Relaxed point defects in HfSn3O8 (Pmn21)

Each is one defect in a periodic cell, named by the atoms that it adds and removes. Nearby atoms may have rearranged, and its site needn't be the most stable one. Unless it was free, the lattice is the bulk crystal's, which may come from another functional.

O in place of one Sn atom (Hf12O97Sn35, charge -2), loosely relaxed in r2SCAN:
144
Lattice="0 0 9.5651 9.614 0 0 0 19.1208 0" pbc="T T T"
Sn 0.002 5.987 0.013
Sn 3.204 5.99 0.011
Sn 6.408 5.985 0.012
Sn 3.209 10.748 0.029
Sn 6.403 10.734 0.012
Sn 9.61 10.736 0.022
Sn 3.154 15.528 0.023
O 9.321 14.557 0.093
O 8.011 14.306 0.662
O 1.612 0.306 0.929
O 4.817 0.316 0.931
O 7.992 0.317 0.926
O 1.603 5.07 0.932
O 4.805 5.075 0.934
O 8.013 5.072 0.933
O 1.604 9.789 0.919
O 4.814 9.777 0.918
O 8.009 9.792 0.93
O 4.861 14.571 0.899
O 1.83 14.565 1.089
O -0.001 2.699 1.448
O 3.203 2.706 1.448
O 6.409 2.716 1.442
O 3.252 17.034 1.434
O 0.004 7.438 1.487
O 3.2 7.435 1.49
O 6.413 7.431 1.488
O 0.026 12.115 1.536
O 3.253 12.113 1.543
O 6.426 12.143 1.509
O 6.403 16.957 1.465
O 9.598 17.048 1.489
Hf 1.558 17.825 2.31
Hf 8.064 17.875 2.328
Sn 1.6 3.603 2.398
Sn 4.805 3.609 2.398
Sn 8.015 3.605 2.398
Sn 1.602 8.374 2.412
Sn 4.806 8.36 2.404
Sn 8.018 8.359 2.407
Sn 8.047 13.057 2.421
Sn 1.641 13.155 2.401
Sn 4.83 13.159 2.382
Hf 4.808 17.942 2.405
O 0.001 4.581 3.304
O 3.202 4.579 3.307
O 6.411 4.577 3.309
O 3.207 9.31 3.322
O 6.414 9.287 3.323
O 9.613 9.307 3.334
O 9.601 14.019 3.337
O 6.468 14.069 3.272
O 3.205 18.838 3.334
O 0.014 18.853 3.343
O 6.411 18.851 3.331
O 3.261 13.961 3.447
O 1.599 2.174 3.845
O 4.804 2.17 3.835
O 8.015 2.172 3.841
O 1.608 16.377 3.826
O 4.804 16.396 3.804
O 8.013 16.414 3.83
O 1.602 6.948 3.889
O 4.805 6.942 3.884
O 8.014 6.94 3.888
O 1.592 11.683 3.881
O 4.838 11.672 3.867
O 8.014 11.656 3.911
Hf 0.004 1.165 4.787
Hf 3.188 1.177 4.766
Hf 6.417 1.191 4.764
Sn 0.002 5.989 4.794
Sn 3.204 5.991 4.792
Sn 6.408 5.991 4.791
Sn 6.401 10.715 4.796
Sn 0.013 10.756 4.819
Sn 3.211 10.781 4.775
Sn 3.209 15.512 4.797
Sn 6.407 15.533 4.77
Sn 9.604 15.513 4.78
O 1.607 0.329 5.724
O 4.806 0.334 5.713
O 8.001 0.334 5.719
O 1.602 5.077 5.715
O 4.806 5.082 5.716
O 8.011 5.082 5.718
O 1.61 9.824 5.721
O 4.791 9.801 5.709
O 8.02 9.816 5.733
O 4.821 14.571 5.717
O 7.995 14.556 5.713
O 1.574 14.583 5.768
O 3.226 17.042 6.137
O 6.376 17.043 6.141
O 0 2.714 6.234
O 3.204 2.713 6.231
O 6.407 2.716 6.233
O 9.601 17.003 6.181
O 0.002 7.445 6.265
O 3.2 7.44 6.269
O 6.407 7.448 6.26
O 6.367 12.147 6.262
O 3.175 12.181 6.274
O 9.6 12.228 6.313
Sn 1.601 3.605 7.176
Sn 4.804 3.613 7.171
Sn 8.014 3.61 7.174
Sn 1.603 8.373 7.189
Sn 4.8 8.369 7.189
Sn 8.013 8.36 7.192
Sn 4.773 13.124 7.18
Sn 7.928 13.106 7.168
Sn 1.594 13.154 7.234
Hf 1.594 17.843 7.223
Hf 4.796 17.93 7.151
Hf 8.007 17.877 7.201
O 0.001 4.578 8.091
O 3.202 4.578 8.091
O 6.41 4.574 8.093
O 0 9.305 8.105
O 3.201 9.307 8.111
O 6.409 9.296 8.1
O 3.198 14.014 8.127
O 6.359 14.023 8.091
O 3.218 18.907 8.063
O 6.378 18.913 8.06
O 9.609 18.86 8.095
O 9.464 14.048 8.203
O 1.798 16.477 8.521
O 7.796 16.517 8.523
O 1.596 2.17 8.635
O 4.8 2.191 8.638
O 8.022 2.172 8.628
O 8.002 11.65 8.648
O 4.804 11.652 8.65
O 4.766 16.444 8.586
O 1.601 6.943 8.668
O 4.807 6.94 8.666
O 8.012 6.938 8.67
O 1.591 11.684 8.677
Hf 3.203 1.196 9.548
Hf 6.408 1.214 9.536
Sn 6.392 15.587 9.495
Hf 0.002 1.179 9.555

O in place of one Sn atom (Hf12O97Sn35, charge -4), loosely relaxed in r2SCAN:
144
Lattice="0 0 9.5651 9.614 0 0 0 19.1208 0" pbc="T T T"
Hf 9.612 1.159 0.01
Sn 0.005 5.999 0.005
Sn 3.208 6 0.004
Sn 6.417 5.991 0.009
Sn 3.237 10.716 0.038
Sn 6.428 10.763 0.017
Sn 3.148 15.498 0.038
Sn 6.466 15.497 0.044
O 1.62 0.338 0.949
O 4.81 0.366 0.946
O 7.973 0.352 0.94
O 1.605 5.076 0.93
O 4.808 5.084 0.939
O 8.02 5.074 0.93
O 1.601 9.799 0.936
O 4.836 9.77 0.932
O 8.045 9.817 0.906
O 4.804 14.586 0.965
O 7.884 14.611 1.082
O 1.796 14.753 1.253
O 3.202 2.727 1.444
O 6.407 2.738 1.437
O 3.259 17.087 1.41
O 9.6 17.152 1.399
O 0 2.708 1.452
O 0.004 7.431 1.489
O 3.209 7.437 1.482
O 6.424 7.435 1.482
O 0.016 12.144 1.546
O 6.39 12.135 1.518
O 3.209 12.154 1.496
O 6.35 17.037 1.464
Hf 1.557 17.797 2.302
Hf 8.044 17.84 2.301
Sn 1.601 3.608 2.401
Sn 4.805 3.608 2.402
Sn 8.014 3.607 2.401
Sn 1.6 8.386 2.4
Sn 4.819 8.361 2.409
Sn 8.026 8.4 2.387
Sn 4.798 13.147 2.397
Sn 1.602 13.2 2.395
Sn 8.006 13.186 2.387
Hf 4.799 17.964 2.403
O 0.001 4.588 3.305
O 3.206 4.585 3.312
O 6.411 4.583 3.311
O 0.004 9.292 3.349
O 3.212 9.276 3.332
O 6.421 9.279 3.333
O 0.002 18.845 3.346
O 3.177 18.861 3.337
O 6.416 18.874 3.336
O 6.36 13.971 3.432
O 9.608 13.972 3.448
O 3.24 13.928 3.499
O 1.599 2.185 3.849
O 4.8 2.175 3.844
O 8.007 2.183 3.845
O 4.811 11.612 3.822
O 1.611 11.658 3.846
O 8.004 11.66 3.841
O 1.586 16.4 3.847
O 4.774 16.419 3.801
O 8.008 16.422 3.811
O 1.607 6.942 3.87
O 4.812 6.934 3.877
O 8.018 6.947 3.867
Hf 3.189 1.159 4.781
Hf 6.407 1.169 4.783
Hf 9.613 1.155 4.765
Sn 0.004 6.009 4.788
Sn 3.204 6 4.793
Sn 6.42 6.002 4.786
Sn 0.001 10.806 4.779
Sn 3.21 10.764 4.766
Sn 6.412 10.767 4.774
Sn 3.195 15.514 4.805
Sn 6.38 15.546 4.757
Sn 9.587 15.505 4.816
O 1.595 0.349 5.737
O 4.798 0.331 5.721
O 8.007 0.363 5.734
O 1.601 5.082 5.712
O 4.813 5.093 5.719
O 8.018 5.086 5.712
O 1.605 9.834 5.713
O 4.812 9.804 5.703
O 8.02 9.832 5.711
O 7.94 14.594 5.671
O 1.593 14.608 5.788
O 4.801 14.64 5.779
O 3.222 17.073 6.13
O 6.374 17.082 6.12
O 0 2.724 6.224
O 3.205 2.725 6.231
O 6.405 2.728 6.232
O 3.234 12.193 6.227
O 6.39 12.188 6.246
O 9.588 17.025 6.185
O 3.204 7.449 6.253
O 6.428 7.447 6.255
O 0.011 7.454 6.264
O 9.605 12.235 6.263
Sn 1.597 3.604 7.172
Sn 4.805 3.621 7.171
Sn 8.018 3.607 7.169
Sn 1.611 8.409 7.195
Sn 4.824 8.371 7.175
Sn 8.026 8.398 7.187
Sn 1.653 13.108 7.189
Sn 4.805 13.142 7.2
Sn 7.961 13.172 7.175
Hf 1.589 17.843 7.22
Hf 4.798 17.863 7.209
Hf 7.993 17.884 7.216
O 9.169 14.518 8.01
O 6.351 18.968 8.038
O 0.003 4.585 8.087
O 3.198 4.585 8.088
O 6.418 4.576 8.093
O 3.242 9.231 8.141
O 0.001 9.302 8.122
O 6.419 9.284 8.117
O 3.223 18.922 8.066
O 9.611 18.871 8.108
O 3.241 13.976 8.161
O 6.352 13.994 8.154
O 1.705 11.46 8.529
O 1.849 16.506 8.518
O 1.585 2.18 8.639
O 4.792 2.221 8.646
O 8.03 2.185 8.633
O 4.821 6.919 8.644
O 4.819 11.607 8.626
O 8.001 11.648 8.605
O 4.798 16.414 8.623
O 7.685 16.63 8.569
O 1.605 6.943 8.656
O 8.017 6.938 8.654
O 0.448 13.543 8.706
Hf 3.197 1.2 9.542
Hf 6.403 1.222 9.528
Sn 0.034 10.847 9.545

O in place of one Sn atom (Hf12O97Sn35, charge +1, atomic moments summing to 2.5 μB), loosely relaxed in r2SCAN:
144
Lattice="0 0 9.5651 9.614 0 0 0 19.1208 0" pbc="T T T"
Sn 3.196 10.766 0.009
Sn 6.398 10.759 0.003
Sn 3.203 15.498 0.007
Sn 6.406 15.497 0.008
Sn 9.609 15.497 0.012
O 1.557 4.866 0.625
O 7.816 4.8 0.838
O 1.605 0.3 0.94
O 4.816 0.305 0.943
O 8.015 0.298 0.93
O 4.81 5.082 0.882
O 1.586 9.821 0.911
O 4.793 9.811 0.92
O 8.008 9.819 0.913
O 1.6 14.586 0.94
O 4.803 14.584 0.94
O 8.007 14.581 0.939
O 3.203 16.99 1.436
O 6.412 16.99 1.44
O 9.609 16.994 1.441
O 3.179 2.707 1.455
O 6.409 2.692 1.47
O 9.6 2.651 1.493
O 3.184 7.394 1.499
O 6.407 7.434 1.498
O 3.198 12.203 1.48
O 6.403 12.2 1.476
O 9.609 12.207 1.472
O 9.569 7.356 1.566
Sn 1.568 3.543 2.438
Sn 4.794 3.65 2.381
Sn 1.587 8.391 2.372
Sn 4.792 8.376 2.397
Sn 7.989 8.406 2.408
Sn 1.595 13.134 2.398
Sn 4.803 13.131 2.398
Sn 8.007 13.126 2.398
Hf 1.6 17.899 2.382
Hf 4.81 17.898 2.381
Hf 8.011 17.909 2.389
Sn 8.007 3.566 2.479
O 3.148 4.599 3.244
O 0 4.578 3.287
O 3.189 9.306 3.302
O 6.39 9.311 3.323
O 9.605 9.319 3.32
O 3.201 14.066 3.318
O 6.406 14.065 3.316
O 9.607 14.068 3.316
O 0.002 18.843 3.349
O 3.201 18.831 3.319
O 6.41 18.844 3.32
O 6.403 4.536 3.356
O 4.795 2.152 3.823
O 1.6 16.444 3.847
O 4.806 16.447 3.85
O 1.587 2.14 3.897
O 8.032 2.132 3.896
O 1.582 6.939 3.856
O 4.802 6.924 3.86
O 8.008 6.914 3.865
O 1.589 11.692 3.86
O 4.806 11.688 3.858
O 8.002 11.685 3.865
O 8.008 16.449 3.851
Hf 3.217 1.171 4.768
Hf 6.394 1.196 4.775
Hf 9.612 1.158 4.829
Sn -0.001 6.016 4.797
Sn 3.195 6.017 4.776
Sn 6.405 6.007 4.801
Sn 3.197 10.774 4.765
Sn 6.404 10.764 4.794
Sn 9.601 10.765 4.794
Sn 3.202 15.502 4.787
Sn 6.406 15.501 4.787
Sn 9.61 15.504 4.787
O 4.811 0.277 5.711
O 7.996 0.295 5.744
O 1.599 5.053 5.71
O 4.794 5.054 5.682
O 8.035 5.065 5.748
O 1.602 9.843 5.689
O 4.79 9.835 5.685
O 8.003 9.819 5.707
O 1.598 14.587 5.717
O 4.803 14.586 5.718
O 8.009 14.587 5.719
O 1.612 0.301 5.753
O 3.261 2.66 6.223
O 6.407 2.679 6.238
O 3.194 7.459 6.24
O 6.404 7.456 6.248
O 3.199 12.209 6.25
O 0.001 16.992 6.222
O 3.2 16.988 6.223
O 6.409 16.981 6.227
O 0.001 2.743 6.31
O 0.001 7.453 6.259
O 6.403 12.21 6.258
O 9.606 12.209 6.259
Sn 1.695 3.563 7.135
Sn 1.585 8.418 7.149
Sn 4.828 3.626 7.172
Sn 7.974 3.609 7.187
Sn 4.801 8.408 7.151
Sn 8.011 8.385 7.208
Sn 1.598 13.133 7.177
Sn 4.8 13.13 7.179
Sn 8.006 13.135 7.183
Hf 1.604 17.895 7.188
Hf 4.807 17.893 7.173
Hf 8.009 17.89 7.179
O 3.231 4.575 8.06
O 6.416 4.581 8.081
O 3.197 9.323 8.091
O 6.388 9.348 8.074
O 9.612 9.36 8.066
O 3.2 14.068 8.097
O 6.402 14.067 8.099
O 9.611 14.069 8.1
O 3.213 18.828 8.117
O 6.407 18.835 8.111
O 9.609 18.833 8.112
O 0.176 4.477 8.317
O 1.624 2.119 8.597
O 4.814 2.162 8.628
O 8.017 2.168 8.626
O 7.991 6.941 8.623
O 4.816 6.969 8.62
O 1.598 16.441 8.644
O 4.806 16.44 8.637
O 8.009 16.437 8.639
O 1.709 7.096 8.713
O 1.6 11.7 8.653
O 4.794 11.694 8.656
O 7.999 11.702 8.656
O 0.424 5.334 9.429
Sn 3.241 6.046 9.51
Sn 6.438 6.08 9.523
Hf 0.009 1.199 9.556
Hf 3.214 1.199 9.557
Hf 6.411 1.197 9.552
Sn 9.604 10.773 9.559

O in place of one Sn atom (Hf12O97Sn35, charge -1, atomic moments summing to 0.9 μB), loosely relaxed in r2SCAN:
144
Lattice="0 0 9.5651 9.614 0 0 0 19.1208 0" pbc="T T T"
Sn 0.003 5.979 0.015
Sn 3.206 5.982 0.012
Sn 6.409 5.978 0.013
Sn 0 10.733 0.012
Sn 3.214 10.742 0.029
Sn 6.41 10.732 0.011
Sn 3.134 15.542 0.002
O 8.118 14.384 0.648
O 1.608 0.296 0.926
O 4.808 0.297 0.926
O 7.992 0.305 0.925
O 1.604 5.069 0.938
O 4.806 5.073 0.939
O 8.013 5.069 0.937
O 1.605 9.807 0.929
O 4.822 9.802 0.938
O 8.014 9.809 0.939
O 4.826 14.573 0.887
O 1.743 14.489 1.002
O 6.407 2.707 1.449
O 3.202 2.701 1.45
O 9.612 2.694 1.451
O 0.005 7.444 1.48
O 3.204 7.443 1.481
O 6.416 7.437 1.48
O 0.02 12.145 1.509
O 3.247 12.133 1.535
O 6.455 12.2 1.474
O 6.399 16.936 1.465
O 3.229 16.986 1.455
O 9.599 17.024 1.506
Hf 1.549 17.844 2.32
Hf 8.058 17.874 2.328
Sn 1.599 3.604 2.401
Sn 4.803 3.61 2.401
Sn 8.014 3.606 2.401
Sn 1.603 8.366 2.408
Sn 4.812 8.353 2.402
Sn 8.02 8.355 2.405
Sn 1.633 13.118 2.422
Sn 8.059 13.054 2.447
Sn 4.837 13.16 2.377
Hf 4.799 17.94 2.404
O 0.001 4.574 3.31
O 3.202 4.572 3.312
O 6.41 4.569 3.314
O 0.002 9.31 3.334
O 3.21 9.309 3.316
O 6.419 9.293 3.321
O 9.611 14.025 3.34
O 6.477 14.087 3.256
O 0.003 18.85 3.341
O 3.204 18.83 3.333
O 6.402 18.837 3.328
O 3.243 14.007 3.386
O 1.596 2.164 3.842
O 4.799 2.16 3.831
O 8.014 2.164 3.838
O 1.604 16.381 3.834
O 4.806 16.399 3.814
O 8.013 16.414 3.842
O 1.605 6.944 3.886
O 4.808 6.939 3.883
O 8.016 6.938 3.885
O 1.592 11.682 3.903
O 4.842 11.682 3.86
O 8.024 11.663 3.931
Hf 0.002 1.173 4.787
Hf 3.183 1.182 4.766
Hf 6.413 1.199 4.753
Sn 0.003 5.987 4.795
Sn 3.205 5.988 4.793
Sn 6.41 5.987 4.792
Sn 0.015 10.735 4.834
Sn 6.403 10.709 4.798
Sn 3.22 10.757 4.772
Sn 3.209 15.522 4.796
Sn 6.409 15.539 4.778
Sn 9.607 15.521 4.788
O 1.602 0.316 5.719
O 4.805 0.33 5.709
O 7.996 0.321 5.715
O 1.603 5.077 5.718
O 4.807 5.081 5.718
O 8.012 5.081 5.721
O 1.616 9.831 5.738
O 4.798 9.8 5.711
O 8.021 9.827 5.75
O 4.821 14.558 5.705
O 8.002 14.557 5.73
O 1.58 14.576 5.767
O 3.202 2.704 6.232
O 6.407 2.707 6.23
O 9.612 2.706 6.235
O 3.219 17.034 6.153
O 6.376 17.03 6.164
O 9.594 16.994 6.199
O 3.203 7.443 6.265
O 0.005 7.45 6.261
O 6.411 7.451 6.256
O 3.203 12.176 6.259
O 6.371 12.153 6.259
O 9.611 12.246 6.339
Hf 4.789 17.949 7.142
Sn 1.6 3.605 7.177
Sn 4.804 3.609 7.17
Sn 8.012 3.607 7.175
Sn 1.607 8.36 7.196
Sn 4.805 8.358 7.193
Sn 8.014 8.35 7.197
Sn 1.638 13.128 7.206
Sn 4.786 13.123 7.183
Sn 7.927 13.1 7.166
Hf 1.589 17.854 7.226
Hf 8.006 17.902 7.189
O 0 4.568 8.096
O 3.203 4.566 8.095
O 6.409 4.563 8.097
O 0.004 9.301 8.106
O 3.207 9.304 8.115
O 6.41 9.294 8.104
O 3.207 14.022 8.118
O 6.372 14.026 8.108
O 3.208 18.896 8.068
O 6.381 18.892 8.074
O 9.602 18.858 8.096
O 9.486 13.995 8.309
O 1.75 16.46 8.525
O 7.808 16.496 8.531
O 1.593 2.162 8.633
O 4.8 2.177 8.633
O 8.015 2.161 8.627
O 8.004 11.651 8.64
O 4.749 16.452 8.582
O 1.603 6.934 8.67
O 4.809 6.932 8.667
O 8.014 6.931 8.671
O 1.601 11.687 8.67
O 4.808 11.662 8.657
Hf 6.404 1.216 9.546
O 9.281 14.812 9.523
Sn 6.355 15.599 9.487
Hf 3.199 1.203 9.55
Hf 9.612 1.188 9.559

O in place of one Sn atom (Hf12O97Sn35, charge -3, atomic moments summing to 0.9 μB), loosely relaxed in r2SCAN:
144
Lattice="0 0 9.5651 9.614 0 0 0 19.1208 0" pbc="T T T"
Hf 9.611 1.171 0.002
Sn 0.003 5.994 0.009
Sn 3.207 5.994 0.008
Sn 6.413 5.99 0.01
Sn 3.227 10.732 0.033
Sn 0.02 10.788 0.018
Sn 6.42 10.766 0.023
Sn 3.161 15.514 0.024
Sn 6.464 15.503 0.045
O 1.62 0.334 0.942
O 4.803 0.341 0.936
O 7.982 0.339 0.937
O 1.603 5.075 0.933
O 4.808 5.081 0.938
O 8.016 5.073 0.932
O 1.607 9.79 0.927
O 4.824 9.769 0.918
O 8.027 9.804 0.908
O 4.796 14.574 0.946
O 7.891 14.545 1.004
O 1.724 14.586 1.053
O 3.204 2.722 1.446
O 6.406 2.725 1.444
O 9.61 17.124 1.44
O -0.001 2.705 1.453
O 0.002 7.437 1.488
O 3.204 7.434 1.485
O 6.423 7.433 1.485
O 0.009 12.133 1.544
O 3.213 12.125 1.527
O 6.387 12.118 1.539
O 3.231 17.027 1.45
O 6.361 17.024 1.464
Hf 1.552 17.843 2.32
Hf 8.048 17.847 2.31
Sn 1.601 3.606 2.403
Sn 4.805 3.609 2.405
Sn 8.013 3.606 2.402
Sn 1.599 8.376 2.405
Sn 4.815 8.358 2.398
Sn 8.023 8.386 2.397
Sn 4.798 13.148 2.395
Sn 1.599 13.163 2.401
Sn 8.005 13.186 2.381
Hf 4.799 17.954 2.401
O 0 4.584 3.309
O 3.204 4.583 3.313
O 6.411 4.583 3.312
O 0.003 9.309 3.34
O 3.209 9.283 3.324
O 6.417 9.288 3.322
O 3.192 18.861 3.337
O 6.407 18.862 3.337
O 0.001 13.985 3.42
O 3.216 13.988 3.423
O 6.369 13.989 3.412
O 9.608 18.854 3.352
O 1.6 2.18 3.85
O 4.801 2.174 3.846
O 8.007 2.179 3.847
O 4.804 11.642 3.847
O 1.589 16.396 3.833
O 4.788 16.419 3.806
O 8.008 16.409 3.816
O 1.603 6.944 3.88
O 4.811 6.94 3.879
O 8.017 6.949 3.878
O 1.607 11.676 3.882
O 8.014 11.686 3.872
Hf 3.193 1.168 4.784
Hf 6.409 1.173 4.779
Hf 9.612 1.167 4.779
Sn 0.002 6.001 4.793
Sn 3.205 5.999 4.793
Sn 6.415 6.001 4.79
Sn 3.212 10.744 4.77
Sn 0 10.802 4.8
Sn 6.41 10.759 4.761
Sn 3.2 15.529 4.791
Sn 6.388 15.541 4.763
Sn 9.596 15.508 4.801
O 1.599 0.341 5.734
O 4.801 0.331 5.728
O 8.004 0.352 5.734
O 1.603 5.087 5.718
O 4.81 5.094 5.72
O 8.014 5.088 5.718
O 1.598 9.84 5.725
O 4.815 9.8 5.7
O 8.021 9.844 5.721
O 4.799 14.612 5.747
O 7.963 14.574 5.69
O 1.601 14.598 5.776
O 3.227 17.062 6.136
O 6.377 17.063 6.131
O -0.001 2.724 6.229
O 3.204 2.722 6.235
O 6.406 2.725 6.233
O 3.24 12.172 6.238
O 6.386 12.167 6.25
O 9.596 17.017 6.182
O 0.005 7.456 6.264
O 3.205 7.455 6.257
O 6.422 7.453 6.26
O 0.003 12.257 6.33
Sn 1.599 3.609 7.175
Sn 4.806 3.619 7.171
Sn 8.015 3.609 7.174
Sn 1.606 8.392 7.193
Sn 4.819 8.38 7.184
Sn 8.021 8.39 7.189
Sn 1.689 13.115 7.178
Sn 4.812 13.136 7.185
Sn 7.934 13.146 7.169
Hf 1.594 17.85 7.221
Hf 4.803 17.88 7.2
Hf 8 17.88 7.214
O 9.213 14.572 7.953
O 0.001 4.583 8.09
O 3.201 4.582 8.092
O 6.414 4.578 8.093
O 0.002 9.31 8.118
O 3.221 9.279 8.119
O 6.421 9.309 8.111
O 3.254 13.993 8.135
O 6.363 14.005 8.129
O 3.223 18.914 8.069
O 6.368 18.941 8.054
O 9.613 18.865 8.106
O 1.836 16.494 8.514
O 1.586 2.178 8.635
O 4.799 2.209 8.642
O 8.023 2.18 8.633
O 1.653 11.572 8.594
O 4.815 11.632 8.637
O 8.025 11.69 8.643
O 4.806 16.421 8.626
O 7.731 16.577 8.553
O 1.604 6.944 8.661
O 4.815 6.936 8.655
O 8.016 6.944 8.661
O 0.474 13.78 8.732
Hf 3.199 1.208 9.539
Hf 6.404 1.216 9.537

Hf in place of one O atom (Hf13O95Sn36, charge +2), loosely relaxed in r2SCAN:
144
Lattice="0 0 9.5651 9.614 0 0 0 19.1208 0" pbc="T T T"
Sn -0.001 5.992 0.014
Sn 3.207 5.991 0.018
Sn 6.406 5.991 0.017
Sn 9.612 10.582 0.004
Sn 3.219 10.694 0.003
Sn 3.208 15.537 0.044
Sn 6.407 15.535 0.046
O 1.593 0.345 0.867
O 4.807 0.319 0.902
O 8.022 0.344 0.867
O 4.807 5.048 0.919
O 1.6 5.06 0.926
O 8.013 5.06 0.926
O 1.634 9.773 0.95
O 7.975 9.772 0.95
O 4.805 9.806 0.965
O 4.807 14.667 1.045
O 1.417 14.755 1.047
O 8.201 14.743 1.06
O 0 2.69 1.424
O 3.206 2.681 1.426
O 6.408 2.68 1.427
O 9.611 12.042 1.404
O 3.195 12.204 1.446
O 6.407 12.2 1.44
O -0.001 17.058 1.398
O 3.187 17.091 1.372
O 6.427 17.089 1.373
O 3.21 7.423 1.488
O 6.401 7.423 1.488
O 9.613 7.445 1.467
Hf 4.808 17.921 2.33
Sn 1.607 3.618 2.37
Sn 4.807 3.614 2.375
Sn 8.008 3.618 2.37
Sn 1.607 8.336 2.414
Sn 8.005 8.336 2.414
Sn 4.806 8.351 2.418
Sn 8.035 12.944 2.379
Sn 1.57 12.953 2.397
Sn 4.804 13.115 2.421
Hf 1.666 18.144 2.368
Hf 7.95 18.142 2.369
Hf 0.006 15.486 2.708
O 0 4.509 3.324
O 3.205 4.528 3.309
O 6.41 4.528 3.309
O -0.001 9.274 3.336
O 3.2 9.278 3.343
O 6.413 9.279 3.342
O 3.17 14.009 3.336
O 6.453 14.007 3.328
O 0.001 18.878 3.309
O 3.249 18.874 3.324
O 6.366 18.874 3.323
O 1.633 16.382 3.557
O 7.984 16.382 3.556
O 1.618 2.13 3.791
O 7.997 2.131 3.791
O 4.808 2.157 3.827
O 4.81 16.402 3.763
O 1.601 6.896 3.858
O 4.807 6.904 3.862
O 8.012 6.896 3.859
O 1.599 11.622 3.929
O 8.018 11.626 3.924
O 4.808 11.652 3.87
Sn 3.218 15.508 4.744
Sn 6.401 15.507 4.741
Hf 0.001 1.299 4.76
Hf 3.222 1.267 4.798
Hf 6.394 1.266 4.798
Sn 0 5.972 4.766
Sn 3.208 5.975 4.766
Sn 6.405 5.975 4.766
Sn 0 10.672 4.837
Sn 3.221 10.702 4.823
Sn 6.393 10.704 4.821
Sn 0.001 15.111 5.407
O 1.585 0.315 5.674
O 4.807 0.327 5.721
O 8.03 0.314 5.674
O 1.603 5.062 5.695
O 4.806 5.05 5.689
O 8.01 5.062 5.695
O 4.807 9.769 5.72
O 1.607 9.814 5.774
O 8.006 9.816 5.773
O 4.809 14.62 5.755
O 1.879 14.596 5.99
O 7.736 14.596 5.991
O 3.187 17.061 6.096
O 6.429 17.06 6.096
O 0 2.717 6.224
O 3.203 2.713 6.232
O 6.412 2.713 6.232
O -0.001 7.42 6.229
O 3.208 7.411 6.243
O 6.404 7.41 6.242
O 0 12.271 6.207
O 3.256 12.15 6.3
O 6.358 12.15 6.3
O 0 16.918 6.354
Hf 4.808 17.893 7.118
Hf 1.622 17.994 7.114
Hf 7.993 17.992 7.115
Sn 1.605 3.658 7.169
Sn 4.807 3.653 7.173
Sn 8.01 3.658 7.169
Sn 1.611 8.307 7.174
Sn 4.806 8.324 7.184
Sn 8.001 8.306 7.172
Sn 1.671 13.002 7.245
Sn 7.944 13.002 7.245
Sn 4.807 13.156 7.233
O 0.001 14.097 7.945
O 0 4.544 8.115
O 3.206 4.557 8.106
O 6.408 4.558 8.105
O 9.612 9.221 8.09
O 3.205 9.255 8.106
O 6.408 9.254 8.104
O 3.226 18.833 8.074
O 6.39 18.831 8.076
O 0 18.863 8.073
O 3.203 13.946 8.308
O 6.412 13.946 8.309
O 1.619 2.158 8.563
O 4.808 2.158 8.576
O 7.996 2.158 8.563
O 4.808 16.394 8.578
O 1.679 16.464 8.563
O 7.94 16.459 8.569
O 1.603 6.899 8.651
O 4.806 6.906 8.656
O 8.01 6.899 8.651
O 1.578 11.594 8.668
O 4.805 11.634 8.653
O 8.033 11.595 8.669
Sn 0.004 15.621 9.272
Hf 3.223 1.248 9.509
Hf 6.392 1.247 9.51
Hf 0 1.294 9.478
Sn 6.39 10.69 9.564
